Relaxed point defects in La2Ti2O7 (P21)

Each is one defect in a periodic cell, named by the atoms that it adds and removes. Nearby atoms may have rearranged, and its site needn't be the most stable one. Unless it was free, the lattice is the bulk crystal's, which may come from another functional.

Cr in place of one Ti atom (CrLa16O56Ti15, charge +2), loosely relaxed in r2SCAN:
88
Lattice="7.784 -5.5638 -0.0024 7.784 5.5638 -0.0024 -1.9456 0 12.9324" pbc="T T T"
O 2.986 -1.351 0.796
O 10.81 -1.451 0.906
O 6.77 -1.307 0.923
O 6.666 4.253 0.916
La 0.939 -0.072 0.992
La 8.768 -0.009 1.067
O 6.946 -3.989 1.196
O 6.887 1.589 1.233
La 4.871 0.108 1.324
O 10.575 1.504 1.341
O 2.733 1.557 1.394
La 12.638 0.214 1.475
Cr 10.693 -2.604 2.199
Ti 6.756 -2.554 2.324
Ti 10.677 3.024 2.268
Ti 6.913 3.058 2.344
O 4.884 -2.714 2.447
O 8.976 -2.134 2.504
O 4.658 2.868 2.454
O 8.735 3.452 2.512
O 3.32 -0.645 3.449
O 6.517 -0.744 3.541
O 11.072 -0.624 3.497
O 6.403 4.839 3.512
O 6.989 -3.416 4.028
O 2.801 2.21 3.976
O 6.876 2.163 4.05
O 10.593 2.216 4.074
Ti 6.807 -5.163 4.923
Ti 2.941 0.413 4.887
Ti 6.792 0.416 4.93
Ti 10.729 0.449 4.907
La 4.872 -2.293 5.028
O 0.974 0.203 5.019
La 4.827 3.278 5
O 8.754 0.268 5.052
La 8.78 -2.304 5.205
O 4.863 0.836 5.251
O 12.662 0.859 5.251
La 8.755 3.202 5.264
O 3.126 -0.989 6.189
O 10.915 -0.985 6.221
O 6.596 4.563 6.221
O 6.59 -0.992 6.252
O 2.68 1.806 6.629
O 7.051 -3.783 6.664
O 7.046 1.78 6.692
O 10.475 1.789 6.715
O 8.754 -1.93 7.666
La 4.865 0.464 7.743
La 12.639 0.456 7.729
O 8.759 3.623 7.689
O 4.865 -2.558 7.827
O 4.86 3.006 7.819
La 0.987 0.487 7.936
Ti 6.826 -2.355 7.982
Ti 10.689 -2.338 7.99
La 8.761 0.491 7.972
Ti 6.827 3.203 8.015
Ti 2.9 -2.36 8.052
O 3.059 -0.617 8.866
O 6.674 -0.648 8.893
O 10.831 -0.626 8.87
O 6.678 4.937 8.86
O 7.187 -3.476 9.386
O 2.553 2.105 9.393
O 7.147 2.085 9.41
O 10.358 2.12 9.46
O 0.98 0.056 10.435
O 4.851 0.684 10.439
O 12.658 0.696 10.422
O 8.76 0.101 10.459
Ti -0.999 0.247 10.624
Ti 6.773 0.275 10.649
Ti 2.921 0.219 10.691
Ti 10.72 0.243 10.703
La 8.771 -2.58 11.264
La 8.781 2.956 11.508
O 10.79 -1.287 11.627
O 3.051 -1.256 11.698
O 6.669 4.358 11.738
O 6.731 -1.191 11.764
La 4.871 -2.807 11.865
La 4.807 2.74 11.882
O 6.972 -4.085 12.038
O 2.749 1.44 12.145
O 6.901 1.485 12.073
O 10.623 1.431 12.168

Cr in place of one Ti atom (CrLa16O56Ti15, charge -2, atomic moments summing to 3.6 μB), loosely relaxed in r2SCAN:
88
Lattice="7.784 -5.5638 -0.0024 7.784 5.5638 -0.0024 -1.9456 0 12.9324" pbc="T T T"
O 10.825 -1.352 0.77
O 3.026 -1.338 0.776
O 6.695 -1.261 0.904
O 6.673 4.289 0.897
La 0.989 -0.029 0.997
La 8.781 -0.026 1.01
O 6.936 -3.957 1.178
O 6.947 1.613 1.179
La 4.832 0.246 1.423
O 2.762 1.489 1.374
O 10.547 1.496 1.372
La 12.615 0.25 1.452
Ti 6.834 -2.501 2.322
Ti 10.686 -2.523 2.252
Ti 10.684 3.037 2.276
Ti 6.843 3.074 2.314
O 4.864 -2.735 2.463
O 8.773 -2.055 2.516
O 4.859 2.803 2.482
O 8.746 3.512 2.517
O 3.316 -0.679 3.497
O 11.086 -0.68 3.494
O 6.428 4.836 3.542
O 6.437 -0.729 3.56
O 6.961 -3.43 4.037
O 6.952 2.119 4.051
O 2.794 2.162 4.087
O 10.564 2.184 4.077
Ti 2.934 0.412 4.919
Ti 10.732 0.415 4.93
Ti 6.786 -5.147 4.963
La 4.863 -2.32 4.975
Ti 6.82 0.409 4.952
La 4.862 3.256 4.969
O 1 0.19 5.07
O 8.742 0.181 5.079
La 8.77 -2.352 5.213
La 8.757 3.236 5.221
O 4.87 0.83 5.287
O 12.643 0.814 5.27
O 3.156 -1.052 6.212
O 10.923 -1.071 6.236
O 6.569 -1.066 6.278
O 6.593 4.48 6.261
O 7.029 -3.873 6.66
O 2.695 1.731 6.71
O 7.062 1.72 6.678
O 10.454 1.735 6.714
O 8.763 -1.976 7.668
La 4.878 0.41 7.733
La 12.684 0.501 7.742
O 8.761 3.623 7.673
O 4.823 -2.587 7.851
Cr 6.827 -2.327 7.895
O 4.869 2.931 7.852
Ti 2.917 -2.36 8.018
Ti 10.698 -2.352 7.985
La 8.759 0.444 7.96
La 0.954 0.521 7.969
Ti 6.824 3.201 7.97
O 6.67 -0.654 8.904
O 3.048 -0.614 8.857
O 10.863 -0.614 8.851
O 6.649 4.873 8.895
O 7.185 -3.582 9.382
O 7.196 2.044 9.381
O 2.547 2.111 9.438
O 10.316 2.105 9.436
O 8.773 0.019 10.446
O 4.862 0.736 10.41
O 12.638 0.752 10.412
O 0.987 0.041 10.459
Ti 6.78 0.296 10.587
Ti -0.994 0.391 10.579
Ti 2.928 0.294 10.669
Ti 10.715 0.284 10.67
La 8.774 -2.493 11.381
La 8.761 3.087 11.464
O 10.862 -1.254 11.577
O 3.071 -1.239 11.6
O 6.677 -1.161 11.736
O 6.676 4.428 11.725
La 4.838 -2.776 11.903
La 4.869 2.789 11.885
O 6.948 -4.018 12.037
O 6.952 1.523 12.017
O 2.797 1.475 12.141
O 10.575 1.461 12.147

Cr in place of one Ti atom (CrLa16O56Ti15, charge -1, atomic moments summing to 2.7 μB), loosely relaxed in r2SCAN:
88
Lattice="7.784 -5.5638 -0.0024 7.784 5.5638 -0.0024 -1.9456 0 12.9324" pbc="T T T"
O 3.029 -1.355 0.789
O 10.814 -1.357 0.782
O 6.693 -1.276 0.909
O 6.685 4.282 0.903
La 0.99 -0.036 0.996
La 8.784 -0.026 1.014
O 6.935 -3.963 1.179
O 6.946 1.603 1.182
La 4.838 0.245 1.418
La 12.615 0.238 1.431
O 2.769 1.481 1.368
O 10.552 1.495 1.366
Ti 10.69 -2.538 2.249
Ti 6.844 -2.508 2.305
Ti 10.689 3.033 2.263
Ti 6.841 3.061 2.304
O 4.86 -2.742 2.484
O 8.758 -2.075 2.522
O 4.863 2.814 2.482
O 8.756 3.496 2.528
O 3.31 -0.676 3.506
O 11.083 -0.676 3.497
O 6.424 4.849 3.545
O 6.444 -0.722 3.561
O 6.944 -3.437 4.045
O 6.953 2.118 4.054
O 2.797 2.161 4.085
O 10.567 2.162 4.087
Ti 2.938 0.416 4.92
Ti 6.803 0.416 4.945
Ti 10.723 0.412 4.916
Ti 6.797 -5.152 4.952
La 4.858 -2.309 4.977
La 4.864 3.252 4.985
O 0.975 0.2 5.06
O 8.757 0.183 5.075
La 8.763 -2.356 5.214
La 8.761 3.228 5.221
O 4.876 0.816 5.279
O 12.635 0.829 5.263
O 3.136 -1.035 6.213
O 10.925 -1.038 6.212
O 6.579 4.521 6.236
O 6.595 -1.053 6.272
O 7.026 -3.86 6.655
O 2.699 1.743 6.704
O 7.064 1.739 6.678
O 10.45 1.755 6.713
O 8.78 -1.979 7.668
O 8.741 3.64 7.664
O 4.822 -2.565 7.842
La 4.874 0.42 7.752
La 12.686 0.512 7.751
O 4.872 2.95 7.828
Cr 6.828 -2.318 7.897
Ti 2.911 -2.355 8.02
Ti 10.699 -2.353 8.006
La 8.761 0.447 7.962
La 0.952 0.529 7.975
Ti 6.834 3.199 7.993
O 10.862 -0.615 8.846
O 3.041 -0.608 8.861
O 6.676 -0.641 8.902
O 6.65 4.88 8.888
O 7.181 -3.572 9.381
O 2.571 2.123 9.438
O 7.189 2.066 9.386
O 10.314 2.115 9.435
O 8.771 0.031 10.446
O 4.865 0.726 10.408
O 12.637 0.742 10.413
O 0.99 0.066 10.462
Ti 6.779 0.275 10.602
Ti -0.993 0.377 10.584
Ti 2.931 0.271 10.678
Ti 10.712 0.269 10.674
La 8.779 -2.517 11.392
La 8.757 3.059 11.456
O 3.062 -1.251 11.611
O 10.857 -1.26 11.589
O 6.68 -1.172 11.741
O 6.684 4.421 11.723
La 4.839 -2.788 11.882
La 4.87 2.783 11.872
O 6.941 -4.028 12.041
O 6.945 1.513 12.022
O 2.808 1.465 12.142
O 10.58 1.455 12.144

Cr in place of one Ti atom (CrLa16O56Ti15, charge +1, atomic moments summing to 0.9 μB), loosely relaxed in r2SCAN:
88
Lattice="7.784 -5.5638 -0.0024 7.784 5.5638 -0.0024 -1.9456 0 12.9324" pbc="T T T"
O 2.982 -1.346 0.787
O 10.789 -1.431 0.867
O 6.748 -1.322 0.907
O 6.697 4.241 0.884
La 0.918 -0.092 1.041
La 8.781 -0.045 1.076
O 6.924 -4.004 1.191
O 6.886 1.558 1.191
O 10.579 1.492 1.337
La 4.869 0.089 1.355
La 12.608 0.132 1.425
O 2.761 1.552 1.442
Cr 10.647 -2.61 2.246
Ti 6.75 -2.567 2.31
Ti 6.768 3.009 2.295
Ti 10.62 3.017 2.26
O 4.802 2.9 2.449
O 4.884 -2.68 2.453
O 8.906 -2.115 2.512
O 8.742 3.437 2.508
O 6.496 -0.717 3.526
O 11.066 -0.662 3.499
O 3.294 -0.645 3.461
O 6.431 4.869 3.514
O 6.966 -3.408 4.047
O 2.807 2.2 4.009
O 6.913 2.153 4.047
O 10.594 2.194 4.069
Ti 6.8 -5.155 4.919
Ti 2.939 0.422 4.892
Ti 6.795 0.416 4.922
Ti 10.727 0.433 4.902
La 4.858 -2.296 4.997
O 0.975 0.217 5.042
La 4.837 3.272 4.971
O 8.759 0.243 5.062
La 8.778 -2.312 5.192
O 4.865 0.836 5.249
La 8.754 3.22 5.214
O 12.654 0.853 5.253
O 3.136 -0.994 6.195
O 6.587 -1.005 6.236
O 10.929 -0.993 6.22
O 6.587 4.556 6.222
O 7.048 -3.786 6.682
O 2.686 1.793 6.661
O 7.047 1.778 6.686
O 10.472 1.781 6.709
O 8.758 -1.934 7.663
La 4.866 0.455 7.727
La 12.647 0.455 7.722
O 8.759 3.624 7.668
O 4.865 -2.563 7.837
O 4.863 2.998 7.838
La 0.98 0.48 7.944
Ti 2.901 -2.359 8.031
Ti 6.83 -2.359 7.992
Ti 10.689 -2.346 8.001
La 8.759 0.484 7.96
Ti 6.829 3.201 8.005
O 3.056 -0.616 8.856
O 6.675 -0.638 8.876
O 10.838 -0.62 8.861
O 6.678 4.933 8.863
O 7.194 -3.471 9.399
O 2.55 2.111 9.412
O 7.169 2.085 9.4
O 10.342 2.115 9.438
O 0.981 0.034 10.438
O 4.855 0.692 10.422
O 12.661 0.699 10.417
O 8.763 0.063 10.452
Ti -0.994 0.256 10.635
Ti 6.775 0.271 10.641
Ti 2.919 0.224 10.686
Ti 10.719 0.247 10.687
La 8.769 -2.545 11.367
La 8.774 2.982 11.499
O 10.816 -1.272 11.632
O 3.06 -1.263 11.673
O 6.703 -1.196 11.744
O 6.672 4.36 11.735
La 4.875 -2.826 11.879
La 4.83 2.736 11.868
O 6.977 -4.097 12.06
O 2.757 1.431 12.145
O 10.604 1.434 12.144
O 6.917 1.483 12.051

Cr in place of one Ti atom (CrLa16O56Ti15, atomic moments summing to 1.8 μB), loosely relaxed in r2SCAN:
88
Lattice="7.784 -5.5638 -0.0024 7.784 5.5638 -0.0024 -1.9456 0 12.9324" pbc="T T T"
O 3.023 -1.351 0.788
O 10.811 -1.356 0.782
O 6.692 -1.291 0.894
O 6.695 4.267 0.895
La 8.78 -0.046 1.029
La 0.989 -0.034 1.054
O 6.934 -3.973 1.183
O 6.941 1.585 1.186
O 2.773 1.495 1.339
O 10.556 1.506 1.321
La 4.831 0.22 1.434
La 12.614 0.217 1.415
Ti 6.835 -2.514 2.296
Ti 10.688 -2.542 2.252
Ti 6.836 3.043 2.297
Ti 10.686 3.024 2.254
O 4.86 -2.726 2.48
O 8.757 -2.08 2.522
O 4.864 2.829 2.486
O 8.755 3.489 2.527
O 3.288 -0.665 3.503
O 6.446 -0.703 3.548
O 11.079 -0.668 3.496
O 6.437 4.866 3.527
O 6.944 -3.42 4.058
O 6.948 2.139 4.061
O 2.796 2.172 4.084
O 10.572 2.17 4.077
Ti 6.787 -5.15 4.909
Ti 2.936 0.427 4.917
Ti 6.8 0.421 4.936
Ti 10.726 0.426 4.907
La 4.866 -2.299 4.977
La 4.861 3.26 4.991
O 0.967 0.229 5.091
O 8.759 0.209 5.078
La 8.76 -2.336 5.211
La 8.77 3.24 5.213
O 4.87 0.832 5.27
O 12.649 0.846 5.26
O 3.149 -1.019 6.219
O 10.92 -1.017 6.213
O 6.577 4.58 6.244
O 6.587 -1.02 6.27
O 7.023 -3.712 6.7
O 2.706 1.761 6.715
O 7.054 1.778 6.679
O 10.467 1.772 6.714
O 8.768 -1.958 7.682
La 4.867 0.439 7.735
La 12.655 0.487 7.737
O 8.745 3.641 7.665
O 4.872 2.99 7.849
O 4.843 -2.568 7.883
La 0.97 0.507 7.949
La 8.767 0.471 7.949
Ti 2.919 -2.358 8.03
Ti 10.694 -2.355 8.021
Cr 6.85 -2.346 7.974
Ti 6.836 3.2 7.995
O 6.678 -0.686 8.849
O 3.026 -0.594 8.845
O 10.846 -0.606 8.844
O 6.679 4.939 8.873
O 7.164 -3.414 9.344
O 2.57 2.123 9.443
O 7.175 2.063 9.381
O 10.324 2.113 9.44
O 8.764 0.048 10.44
O 0.965 0.114 10.441
O 4.866 0.687 10.393
O 12.649 0.698 10.404
Ti -0.997 0.247 10.643
Ti 6.791 0.254 10.606
Ti 2.937 0.245 10.666
Ti 10.725 0.236 10.663
La 8.789 -2.566 11.474
La 8.79 2.965 11.512
O 3.044 -1.284 11.582
O 10.85 -1.284 11.59
O 6.689 -1.202 11.719
O 6.692 4.359 11.74
La 4.85 -2.808 11.864
La 4.846 2.737 11.878
O 6.923 -4.068 12.014
O 6.922 1.469 12.016
O 2.821 1.428 12.144
O 10.603 1.428 12.139

Nb in place of one Ti atom (La16NbO56Ti15, charge +1), loosely relaxed in r2SCAN:
88
Lattice="7.784 -5.5638 -0.0024 7.784 5.5638 -0.0024 -1.9456 0 12.9324" pbc="T T T"
O 10.815 -1.318 0.732
O 3.005 -1.371 0.79
O 6.719 -1.295 0.894
O 6.671 4.268 0.906
La 0.96 -0.072 1.003
La 8.747 0.021 1.008
O 6.951 -3.968 1.184
O 6.916 1.595 1.178
O 2.758 1.441 1.333
O 10.56 1.495 1.346
La 4.847 0.152 1.355
La 12.643 0.287 1.389
Ti 6.795 -2.518 2.304
Nb 10.691 -2.518 2.25
Ti 6.858 3.048 2.307
Ti 10.669 3.02 2.263
O 4.87 -2.733 2.458
O 8.758 -2.044 2.542
O 4.869 2.81 2.5
O 8.75 3.467 2.519
O 3.291 -0.685 3.508
O 6.427 -0.714 3.529
O 11.088 -0.687 3.492
O 6.447 4.843 3.539
O 6.955 -3.426 4.048
O 6.944 2.135 4.057
O 2.78 2.171 4.115
O 10.582 2.156 4.078
Ti 6.802 -5.158 4.922
Ti 2.938 0.395 4.929
Ti 6.79 0.406 4.918
Ti 10.721 0.417 4.924
La 4.863 -2.316 4.988
La 4.887 3.248 5.037
O 0.975 0.2 5.077
O 8.759 0.208 5.069
La 8.762 3.209 5.213
La 8.744 -2.337 5.261
O 4.862 0.83 5.269
O 12.649 0.827 5.256
O 3.145 -1.023 6.225
O 6.586 -1.018 6.239
O 10.924 -1.022 6.219
O 6.589 4.554 6.247
O 7.043 -3.789 6.688
O 2.685 1.762 6.729
O 7.033 1.773 6.684
O 10.479 1.762 6.706
O 8.754 -1.937 7.688
La 12.645 0.449 7.729
La 4.854 0.45 7.735
O 8.759 3.612 7.67
O 4.862 2.998 7.848
O 4.864 -2.57 7.854
Ti 2.904 -2.358 8.03
Ti 6.821 -2.362 8.002
Ti 10.688 -2.358 8.023
La 0.979 0.476 7.957
La 8.762 0.486 7.956
Ti 6.831 3.201 8.006
O 3.049 -0.623 8.866
O 6.672 -0.639 8.874
O 10.834 -0.611 8.851
O 6.678 4.923 8.872
O 7.186 -3.478 9.399
O 2.545 2.118 9.442
O 7.177 2.079 9.395
O 10.337 2.118 9.439
O 0.976 0.046 10.444
O 8.761 0.066 10.439
O 4.859 0.709 10.406
O 12.654 0.715 10.396
Ti -0.997 0.275 10.632
Ti 6.783 0.289 10.623
Ti 2.928 0.252 10.687
Ti 10.723 0.259 10.667
La 8.786 -2.535 11.366
La 8.794 3.008 11.488
O 10.839 -1.262 11.589
O 3.06 -1.248 11.652
O 6.69 -1.175 11.73
O 6.676 4.373 11.732
La 4.861 -2.797 11.862
La 4.823 2.764 11.871
O 6.945 -4.06 12.024
O 6.92 1.512 12.027
O 2.785 1.455 12.139
O 10.611 1.452 12.139

Nb in place of one Ti atom (La16NbO56Ti15, charge -1, atomic moments summing to 1.8 μB), loosely relaxed in r2SCAN:
88
Lattice="7.784 -5.5638 -0.0024 7.784 5.5638 -0.0024 -1.9456 0 12.9324" pbc="T T T"
O 3.033 -1.337 0.775
O 10.802 -1.328 0.777
O 6.693 -1.28 0.889
O 6.695 4.299 0.895
La 0.987 -0.026 1.055
La 8.77 -0.012 1.054
O 6.945 -3.961 1.183
O 6.931 1.597 1.191
O 2.77 1.514 1.323
O 10.559 1.507 1.332
La 4.837 0.237 1.432
La 12.621 0.235 1.427
Ti 10.672 3.039 2.246
Ti 6.836 -2.494 2.297
Ti 10.695 -2.531 2.256
Ti 6.827 3.063 2.316
O 4.869 -2.743 2.468
O 8.752 -2.063 2.522
O 4.854 2.841 2.451
O 8.772 3.498 2.511
O 3.302 -0.683 3.491
O 6.446 -0.716 3.526
O 11.064 -0.691 3.496
O 6.427 4.85 3.526
O 6.95 2.148 4.044
O 6.95 -3.421 4.054
O 2.783 2.161 4.056
O 10.575 2.166 4.06
Ti 6.809 -5.151 4.934
La 4.843 -2.288 4.912
Ti 2.944 0.417 4.927
Ti 6.788 0.419 4.937
Ti 10.713 0.42 4.913
La 4.862 3.241 4.954
La 8.777 -2.309 5.141
O 0.966 0.172 5.052
O 8.779 0.202 5.082
O 12.647 0.852 5.247
La 8.765 3.215 5.194
O 4.859 0.803 5.273
O 3.125 -1.067 6.235
O 10.973 -1.045 6.216
O 6.558 4.513 6.221
O 6.586 -1.102 6.259
O 7.053 -3.897 6.66
O 2.708 1.726 6.696
O 7.02 1.727 6.703
O 10.459 1.735 6.697
O 8.816 -1.924 7.641
O 8.724 3.606 7.649
La 12.637 0.409 7.688
La 4.818 0.503 7.734
O 4.808 -2.612 7.921
O 4.873 2.998 7.859
Ti 2.902 -2.366 7.998
Nb 6.816 -2.346 7.972
Ti 10.676 -2.346 8.004
La 1.005 0.443 7.961
La 8.776 0.527 7.978
Ti 6.825 3.205 7.993
O 3.044 -0.606 8.858
O 10.843 -0.606 8.858
O 6.654 -0.548 8.89
O 6.679 4.937 8.858
O 2.554 2.1 9.416
O 7.181 2.11 9.411
O 10.287 2.105 9.434
O 7.255 -3.483 9.46
O 4.848 0.742 10.426
O 12.663 0.726 10.389
O 0.973 0.016 10.451
O 8.763 0.065 10.472
Ti -0.986 0.274 10.636
Ti 6.796 0.306 10.64
Ti 2.952 0.257 10.668
Ti 10.726 0.265 10.662
La 8.795 -2.548 11.542
La 8.801 3.023 11.49
O 3.082 -1.266 11.595
O 10.853 -1.262 11.59
O 6.683 -1.173 11.74
O 6.682 4.38 11.744
La 4.855 -2.806 11.888
La 4.845 2.764 11.912
O 6.931 -4.074 12.042
O 10.612 1.449 12.145
O 6.932 1.525 12.052
O 2.801 1.446 12.152

Nb in place of one Ti atom (La16NbO56Ti15, atomic moments summing to 0.9 μB), loosely relaxed in r2SCAN:
88
Lattice="7.784 -5.5638 -0.0024 7.784 5.5638 -0.0024 -1.9456 0 12.9324" pbc="T T T"
O 3.013 -1.369 0.763
O 10.803 -1.331 0.758
O 6.691 -1.285 0.896
O 6.711 4.28 0.887
La 8.767 -0.025 1.049
La 0.994 -0.031 1.054
O 6.942 -3.969 1.184
O 6.931 1.598 1.173
O 2.774 1.506 1.338
O 10.556 1.491 1.328
La 4.834 0.212 1.353
La 12.627 0.221 1.434
Ti 10.685 -2.518 2.234
Ti 10.692 3.012 2.237
Ti 6.843 -2.513 2.307
Ti 6.829 3.058 2.295
O 4.855 -2.747 2.48
O 8.75 -2.054 2.505
O 4.866 2.864 2.454
O 8.766 3.49 2.537
O 3.334 -0.656 3.417
O 11.071 -0.642 3.481
O 6.421 4.861 3.524
O 6.448 -0.714 3.554
O 6.943 2.142 4.048
O 6.943 -3.416 4.054
O 10.58 2.184 4.087
O 2.778 2.254 4.058
Ti 6.79 -5.16 4.938
Nb 2.932 0.428 4.916
Ti 6.788 0.423 4.935
Ti 10.721 0.431 4.905
La 4.869 3.307 4.947
La 4.889 -2.343 4.971
O 0.937 0.186 5.062
O 8.762 0.23 5.074
La 8.729 -2.284 5.189
La 8.743 3.19 5.217
O 12.63 0.826 5.276
O 4.908 0.865 5.301
O 10.911 -1.034 6.204
O 3.17 -1.08 6.26
O 6.595 -1.035 6.256
O 6.56 4.524 6.258
O 7.03 -3.812 6.687
O 2.679 1.726 6.696
O 7.065 1.757 6.691
O 10.466 1.751 6.723
O 8.765 -1.961 7.659
La 12.638 0.437 7.728
O 8.75 3.619 7.687
La 4.888 0.451 7.773
O 4.853 2.978 7.846
O 4.869 -2.602 7.885
Ti 2.906 -2.364 8.018
Ti 6.821 -2.375 7.993
Ti 10.684 -2.353 8.014
La 0.96 0.48 7.99
La 8.764 0.476 7.967
Ti 6.829 3.203 7.989
O 6.684 -0.656 8.885
O 3.052 -0.617 8.858
O 10.831 -0.631 8.851
O 6.668 4.917 8.879
O 7.197 -3.496 9.393
O 2.552 2.101 9.414
O 7.159 2.062 9.382
O 10.324 2.102 9.439
O 0.977 0.044 10.449
O 4.864 0.703 10.397
O 12.648 0.71 10.398
O 8.76 0.046 10.451
Ti -1.003 0.282 10.637
Ti 6.797 0.274 10.637
Ti 2.937 0.249 10.669
Ti 10.721 0.261 10.676
La 8.789 -2.534 11.496
La 8.788 3.017 11.484
O 3.064 -1.251 11.627
O 10.853 -1.264 11.597
O 6.68 -1.186 11.744
O 6.686 4.381 11.739
La 4.846 -2.805 11.9
La 4.852 2.765 11.879
O 6.929 -4.064 12.03
O 6.931 1.503 12.026
O 10.597 1.441 12.142
O 2.812 1.453 12.127

Mo in place of one Ti atom (La16MoO56Ti15, charge +2), loosely relaxed in r2SCAN:
88
Lattice="7.784 -5.5638 -0.0024 7.784 5.5638 -0.0024 -1.9456 0 12.9324" pbc="T T T"
O 2.99 -1.355 0.793
O 10.81 -1.368 0.822
O 6.754 -1.297 0.91
O 6.674 4.27 0.91
La 0.943 -0.076 0.991
La 8.742 0.045 1.028
O 6.958 -3.968 1.185
O 6.888 1.6 1.195
La 4.865 0.115 1.302
O 10.575 1.5 1.337
La 12.661 0.282 1.394
O 2.74 1.515 1.405
Ti 6.766 -2.531 2.32
Mo 10.698 -2.518 2.264
Ti 10.665 3.023 2.263
Ti 6.882 3.059 2.323
O 4.881 -2.726 2.44
O 8.858 -2.074 2.526
O 4.782 2.874 2.475
O 8.74 3.445 2.509
O 3.302 -0.685 3.486
O 6.466 -0.739 3.533
O 11.045 -0.716 3.494
O 6.441 4.828 3.529
O 6.972 -3.428 4.036
O 6.908 2.14 4.043
O 2.796 2.19 4.058
O 10.591 2.165 4.064
Ti 6.81 -5.168 4.918
Ti 2.943 0.379 4.919
Ti 6.785 0.403 4.92
Ti 10.716 0.423 4.921
La 4.867 -2.324 5.011
O 0.981 0.199 5.048
O 8.757 0.229 5.056
La 4.88 3.249 5.055
O 12.65 0.814 5.236
La 8.76 3.187 5.235
La 8.745 -2.332 5.257
O 4.861 0.827 5.262
O 3.138 -1.018 6.214
O 6.59 -1.011 6.243
O 10.91 -1.012 6.218
O 6.604 4.554 6.238
O 7.042 -3.79 6.674
O 2.681 1.777 6.688
O 7.039 1.776 6.681
O 10.483 1.762 6.702
O 8.755 -1.938 7.685
La 12.644 0.449 7.731
La 4.861 0.457 7.744
O 8.762 3.605 7.678
O 4.866 -2.569 7.837
O 4.861 3.003 7.825
La 0.98 0.473 7.948
Ti 2.905 -2.36 8.04
Ti 6.822 -2.36 7.993
Ti 10.689 -2.354 8.011
La 8.762 0.484 7.964
Ti 6.831 3.201 8.011
O 3.058 -0.629 8.873
O 6.67 -0.649 8.889
O 10.836 -0.623 8.861
O 6.678 4.924 8.871
O 7.187 -3.479 9.393
O 2.553 2.109 9.425
O 7.159 2.074 9.399
O 10.35 2.116 9.446
O 0.979 0.043 10.437
O 8.761 0.091 10.448
O 4.852 0.702 10.427
O 12.659 0.711 10.408
Ti -0.998 0.27 10.631
Ti 6.777 0.292 10.636
Ti 2.921 0.244 10.693
Ti 10.724 0.263 10.677
La 8.773 -2.531 11.286
La 8.782 3.004 11.488
O 10.809 -1.253 11.621
O 3.059 -1.231 11.703
O 6.669 4.373 11.736
O 6.714 -1.168 11.756
La 4.883 -2.791 11.857
La 4.805 2.77 11.875
O 6.976 -4.066 12.035
O 6.906 1.516 12.046
O 2.749 1.461 12.14
O 10.622 1.461 12.145

Mo in place of one Ti atom (La16MoO56Ti15, atomic moments summing to 1.8 μB), loosely relaxed in r2SCAN:
88
Lattice="7.784 -5.5638 -0.0024 7.784 5.5638 -0.0024 -1.9456 0 12.9324" pbc="T T T"
O 3.017 -1.348 0.78
O 10.805 -1.347 0.774
O 6.69 -1.287 0.894
O 6.695 4.276 0.891
La 0.976 -0.026 1.05
La 8.761 -0.026 1.054
O 6.93 -3.969 1.18
O 6.932 1.601 1.18
O 2.774 1.497 1.346
O 10.56 1.5 1.345
La 4.846 0.221 1.415
La 12.626 0.218 1.43
Ti 10.686 -2.53 2.244
Ti 6.834 -2.51 2.296
Ti 10.686 3.031 2.252
Ti 6.831 3.063 2.3
O 4.86 -2.713 2.475
O 8.752 -2.075 2.515
O 4.857 2.833 2.47
O 8.758 3.491 2.527
O 3.327 -0.666 3.468
O 6.483 -0.714 3.547
O 11.063 -0.661 3.488
O 6.391 4.851 3.522
O 6.957 2.144 4.049
O 6.934 -3.419 4.054
O 2.769 2.22 4.074
O 10.58 2.186 4.086
Ti 6.802 -5.157 4.927
Ti 6.799 0.429 4.934
Ti 10.73 0.433 4.905
La 4.886 -2.318 4.964
O 0.893 0.164 5.013
Mo 2.936 0.454 4.96
La 4.873 3.285 4.958
O 8.775 0.226 5.085
La 8.727 -2.281 5.183
La 8.753 3.217 5.208
O 4.939 0.843 5.277
O 12.626 0.838 5.267
O 3.155 -1.043 6.248
O 10.926 -1.034 6.212
O 6.558 4.537 6.244
O 6.604 -1.037 6.251
O 7.029 -3.815 6.688
O 2.682 1.722 6.689
O 7.067 1.762 6.69
O 10.469 1.765 6.725
O 8.766 -1.964 7.659
La 12.649 0.446 7.715
O 8.752 3.628 7.679
La 4.888 0.458 7.766
O 4.861 2.981 7.838
O 4.865 -2.581 7.87
Ti 2.901 -2.362 8.031
Ti 6.825 -2.372 7.988
Ti 10.684 -2.347 8.006
La 0.957 0.485 7.984
La 8.757 0.47 7.953
Ti 6.829 3.199 7.993
O 10.837 -0.631 8.848
O 6.681 -0.655 8.878
O 3.053 -0.613 8.85
O 6.669 4.918 8.874
O 7.192 -3.491 9.388
O 2.559 2.1 9.406
O 7.17 2.066 9.382
O 10.32 2.105 9.437
O 0.978 0.043 10.448
O 8.762 0.034 10.445
O 4.867 0.701 10.4
O 12.646 0.708 10.398
Ti -1.007 0.278 10.635
Ti 6.796 0.27 10.636
Ti 2.937 0.249 10.673
Ti 10.718 0.25 10.677
La 8.777 -2.541 11.49
La 8.778 3.028 11.491
O 3.062 -1.269 11.607
O 10.848 -1.272 11.601
O 6.684 -1.186 11.747
O 6.683 4.38 11.738
La 4.855 -2.806 11.888
La 4.858 2.753 11.882
O 6.934 -4.068 12.029
O 6.939 1.494 12.03
O 2.806 1.446 12.13
O 10.59 1.438 12.136
